Relaxed surfaces of Er3Na3O10Li8 (C2/c)

Miller indices refer to the conventional cell with roughly a = 27.1 Å, b = 6.5 Å, c = 5.7 Å, beta = 97.1°. A slab's termination, or an adsorbate's site, needn't be the most stable one. Unless it was free, the lattice is the bulk crystal's, which may come from another functional.

A (100) slab (6 Er, 16 Li, 6 Na and 20 O atoms), relaxed in r2SCAN with the first 16 atoms held:
48
Lattice="5.7442 0 0 0 6.5378 0 0 0 27.4055" pbc="T T F"
Er 5.59 0.877 12.392
Na 2.782 2.469 12.353
Na 5.654 4.068 12.353
Er 2.718 5.661 12.392
O 3.736 0.725 13.689
O 0.864 5.813 13.689
O 0.642 2.371 13.811
O 3.514 4.167 13.811
Li 1.869 0.966 14.404
Li 4.492 2.593 14.41
Li 1.62 3.945 14.41
Li 4.741 5.572 14.404
Li 3.77 0.692 15.705
Li 0.631 2.32 15.719
Li 3.503 4.218 15.719
Li 0.897 5.846 15.705
Li 2.042 0.678 7.694
Li 4.775 2.363 7.653
Li 1.903 4.174 7.653
Li 4.914 5.859 7.694
O 0.165 0.907 8.205
O 3.037 5.63 8.205
O 2.856 2.54 8.379
O 5.728 3.997 8.379
Na 3.796 0.807 9.693
Er 0.988 2.396 9.659
Er 3.86 4.142 9.659
Na 0.924 5.73 9.693
O 4.889 2.458 10.911
O 2.017 4.079 10.911
O 1.687 0.809 11.139
O 4.559 5.729 11.139
O 1.85 0.891 16.315
O 4.722 5.647 16.315
O 4.511 2.543 16.422
O 1.639 3.995 16.422
Na 5.543 0.791 17.741
Er 2.671 2.371 17.732
Er 5.544 4.167 17.732
Na 2.671 5.747 17.741
O 0.812 2.534 19.026
O 3.684 4.004 19.026
O 3.517 0.904 19.185
O 0.645 5.633 19.185
Li 1.617 0.7 19.705
Li 4.634 2.382 19.748
Li 1.762 4.155 19.748
Li 4.489 5.838 19.705

A (201) slab (18 Er, 48 Li, 18 Na and 60 O atoms), relaxed in r2SCAN:
144
Lattice="6.5378 0 0 -3.2689 15.3158 0 0 0 29.6677" pbc="T T F"
Li -0.914 4.894 7.812
Li 4.176 10.944 7.752
Li 0.826 11.081 8.011
Li 2.441 5.061 8.103
O 2.602 11.996 8.238
Na 0.836 13.668 8.204
O 0.686 5.952 8.338
Na 2.451 7.701 8.347
O -0.826 15.277 8.344
O -0.864 12.038 8.387
Na 0.79 1.608 8.487
O 4.132 5.996 8.482
Er -2.375 13.664 8.486
Er -0.865 7.587 8.633
O 4.215 9.248 8.63
Er 4.061 1.535 8.658
O 5.561 3.182 8.652
O 2.457 15.236 8.703
O 2.533 3.212 8.943
O 0.724 9.27 8.865
Li 0.618 4.156 9.245
Li 2.636 10.225 9.18
Li -0.908 10.344 9.339
Li 4.179 4.281 9.407
Li 2.299 12.301 10.143
Li 0.987 6.234 10.245
Li -0.604 12.419 10.345
Li 3.887 6.357 10.451
O -2.51 13.437 10.625
O 4.075 1.355 10.78
O -0.748 7.358 10.763
Na -0.798 15.049 10.858
Er 2.401 15.056 10.925
O 0.924 13.417 10.962
Er 2.354 2.966 11.149
O 2.366 7.353 11.058
Er 0.926 9.014 11.072
Na 4.062 8.99 11.068
O 2.393 10.642 11.126
Na 5.71 2.947 11.196
O 0.875 4.576 11.197
O 0.798 1.315 11.269
O -0.713 10.657 11.335
O 3.973 4.584 11.424
Li 3.995 11.626 11.613
Li -0.707 5.572 11.72
Li 0.969 11.756 11.895
Li 2.291 5.692 11.992
Li -2.294 13.698 12.669
Li -0.95 7.633 12.768
Li 0.689 13.811 12.882
Li 2.579 7.745 13.009
O 2.547 14.797 13.186
O 0.72 8.736 13.312
Na 4.069 1.109 13.414
O 2.461 2.743 13.374
Er 0.874 1.112 13.473
O 4.166 8.739 13.545
O -0.892 14.802 13.452
Er -0.899 10.385 13.575
Na 2.495 10.382 13.583
O -2.369 12.034 13.598
Na 0.791 4.333 13.745
Er 4.142 4.333 13.669
O -0.904 5.968 13.685
O 5.718 2.694 13.776
O 2.542 5.965 13.95
O 0.736 12.024 13.853
Li 2.576 13.017 14.142
Li 0.675 6.959 14.259
Li -0.937 13.135 14.383
Li 4.233 7.074 14.482
Li 2.305 15.073 15.186
Li 0.937 9.012 15.285
Li -0.675 15.187 15.408
Li 3.961 9.13 15.526
O 0.727 0.866 15.718
O -0.736 10.123 15.815
Na 2.478 2.498 15.923
O 4.089 4.137 15.892
O 4.172 0.863 15.983
Er 5.664 2.498 15.999
O 2.369 10.112 16.07
Na -2.495 11.765 16.085
Er 0.899 11.762 16.093
O 2.372 13.407 16.123
Er 2.395 5.719 16.195
O 0.892 7.345 16.216
O 0.808 4.088 16.293
Na -0.8 5.722 16.254
O -0.72 13.411 16.356
O 3.99 7.349 16.482
Li -2.579 14.402 16.659
Li -0.689 8.335 16.785
Li 0.95 14.513 16.9
Li 2.294 8.448 16.999
Li 0.977 1.138 17.676
Li -0.969 10.391 17.772
Li 3.976 1.259 17.948
Li 2.542 10.521 18.055
O 5.834 2.246 18.243
O 0.713 11.489 18.333
O 2.471 5.515 18.399
O 2.394 2.255 18.471
Er 0.915 3.865 18.519
Na 4.097 3.883 18.472
O -2.393 11.505 18.542
Er -0.926 13.133 18.596
Na 2.476 13.157 18.6
O -2.366 14.794 18.61
Er 4.137 7.09 18.743
O -0.924 8.73 18.706
Na 0.798 7.097 18.81
O -0.806 5.476 18.888
O 0.748 14.789 18.905
O 2.51 8.71 19.043
Li 5.92 0.474 19.216
Li 0.604 9.728 19.323
Li 2.282 0.596 19.422
Li 4.239 9.846 19.525
Li 5.627 2.55 20.261
Li 0.908 11.802 20.329
Li 2.65 2.675 20.423
Li 3.902 11.922 20.488
O 0.736 3.619 20.725
O -0.724 12.877 20.803
O 4.246 3.649 21.016
Er -0.792 5.296 21.01
O 4.08 6.911 20.964
O 2.323 12.898 21.037
Er 0.865 14.56 21.035
O 5.675 0.835 21.186
Na 2.478 5.223 21.18
Er 2.375 8.483 21.182
O 2.583 0.879 21.33
O 0.826 6.869 21.324
O 0.864 10.109 21.281
Na -2.451 14.446 21.321
O 3.936 10.15 21.43
Na -0.836 8.479 21.464
Li 0.828 1.77 21.564
Li -0.826 11.066 21.657
Li 4.182 1.937 21.855
Li 2.361 11.203 21.915

A (401) slab (18 Er, 48 Li, 18 Na and 60 O atoms), relaxed in r2SCAN:
144
Lattice="6.5378 0 0 -3.2689 18.7715 0 0 0 27.0664" pbc="T T F"
O 0.988 0.7 7.737
Li 5.891 1.64 7.887
Li 2.42 1.865 7.91
Na 2.483 17.909 7.862
O 4.019 0.747 7.967
Na 2.458 7.012 8.142
Er -0.788 17.92 8.11
O 4.216 8.596 8.152
O 0.839 16.317 8.217
O 0.731 8.615 8.337
Li 2.582 9.517 8.282
Li -0.864 9.752 8.334
Li 5.668 4.31 8.43
Er -0.858 7.04 8.51
Na -0.826 14.788 8.51
O -2.46 16.387 8.596
Li 2.469 4.542 8.741
O 0.718 5.368 8.659
O 4.151 5.442 8.793
Li 2.385 12.142 8.816
Er 2.389 14.875 8.794
O 3.96 13.194 8.991
Li -0.812 12.372 9.085
O 0.88 13.269 9.143
O 5.653 2.794 9.57
O 2.562 2.895 9.89
Li 0.662 3.887 9.986
O 2.373 10.641 9.983
Na 0.836 1.228 10.082
Er 4.179 1.222 10.086
Li 4.233 4.054 10.112
O -0.728 10.743 10.24
O -0.795 18.344 10.222
Li 3.943 11.711 10.335
Li 0.988 6.169 10.421
Na 4.065 9.045 10.448
Er 0.923 9.036 10.47
Li 0.934 11.88 10.468
Li 3.907 6.353 10.593
O -0.739 7.368 10.643
Na 0.808 16.821 10.712
O 2.477 18.457 10.68
Li -2.309 13.996 10.754
Er -2.393 16.855 10.774
O 2.371 7.458 10.926
Li 0.631 14.165 10.917
O 2.512 15.2 10.927
O -0.916 15.27 11.236
O 0.895 4.799 11.758
O 3.993 4.871 11.977
Li -0.693 5.909 12.014
O 4.155 12.634 12.114
Er 2.397 3.23 12.155
Li 2.296 6.09 12.239
O 4.085 1.634 12.3
Na 5.74 3.259 12.268
O 0.729 12.699 12.322
Li 2.552 13.722 12.343
Li -0.952 8.173 12.467
Er -0.896 11.048 12.504
Na 2.485 11.045 12.526
Li -0.956 13.915 12.561
O 0.816 1.69 12.715
Li 2.586 8.347 12.676
O 0.719 9.405 12.696
Na 2.475 0.064 12.774
Er 5.667 0.087 12.842
Li 2.296 16.007 12.799
O 4.168 9.459 12.923
Li -0.681 16.168 12.98
O -2.546 17.206 13.007
O 0.899 17.281 13.267
O -0.899 6.818 13.799
O 2.546 6.893 14.06
Li 0.681 7.931 14.087
O 2.37 14.64 14.143
Er 4.139 5.24 14.224
Na 0.794 5.263 14.292
Li 4.241 8.092 14.268
O 2.453 3.637 14.351
O -0.719 14.694 14.37
Li -2.586 15.752 14.39
Li 0.956 10.184 14.505
Na 4.052 13.053 14.54
Er 0.896 13.05 14.562
Li 0.952 15.925 14.599
Li 3.986 10.377 14.723
O -0.729 11.4 14.744
Na 4.067 2.068 14.799
O 5.722 3.694 14.766
Li -2.296 18.009 14.827
Er 0.872 2.097 14.911
O 2.383 11.465 14.952
O 5.814 0.457 15.09
Li 0.693 18.19 15.052
O 2.374 0.528 15.308
O 0.916 8.829 15.83
O 4.026 8.898 16.14
Li -0.631 9.934 16.149
O -2.371 16.641 16.141
Er 2.393 7.244 16.293
Li 2.309 10.103 16.312
O 4.061 5.642 16.387
Na -0.808 7.278 16.354
O 0.739 16.731 16.423
Li 2.631 17.746 16.474
Li -0.934 12.219 16.598
Er -0.923 15.062 16.597
Na 2.473 15.054 16.619
Li -0.988 17.93 16.646
Li 2.595 12.388 16.732
O 0.795 5.755 16.844
O 0.728 13.356 16.827
Li 5.573 1.274 16.954
Na 2.432 4.099 16.984
Er 5.627 4.106 16.98
Li 2.607 1.44 17.08
O 4.165 13.458 17.083
O 0.707 2.433 17.177
O 4.154 2.534 17.496
O -0.88 10.83 17.923
Li 0.812 11.727 17.981
O 2.578 10.905 18.076
Li 0.8 0.785 18.325
Er 4.148 9.224 18.272
Li 4.152 11.956 18.25
O 2.387 18.656 18.274
O -0.718 18.731 18.407
O 2.46 7.711 18.471
Li 4.139 1.018 18.636
Na 0.826 9.311 18.556
Er 0.858 17.059 18.556
Li 0.864 14.347 18.732
O -0.731 15.483 18.729
O -0.839 7.782 18.849
Li 3.955 14.582 18.784
O 2.322 15.502 18.914
Na -2.458 17.087 18.925
Er 0.788 6.179 18.957
O -0.75 4.58 19.099
Li 0.849 3.462 19.157
Li 3.916 3.687 19.179
Na 4.054 6.19 19.205
O 2.281 4.628 19.329
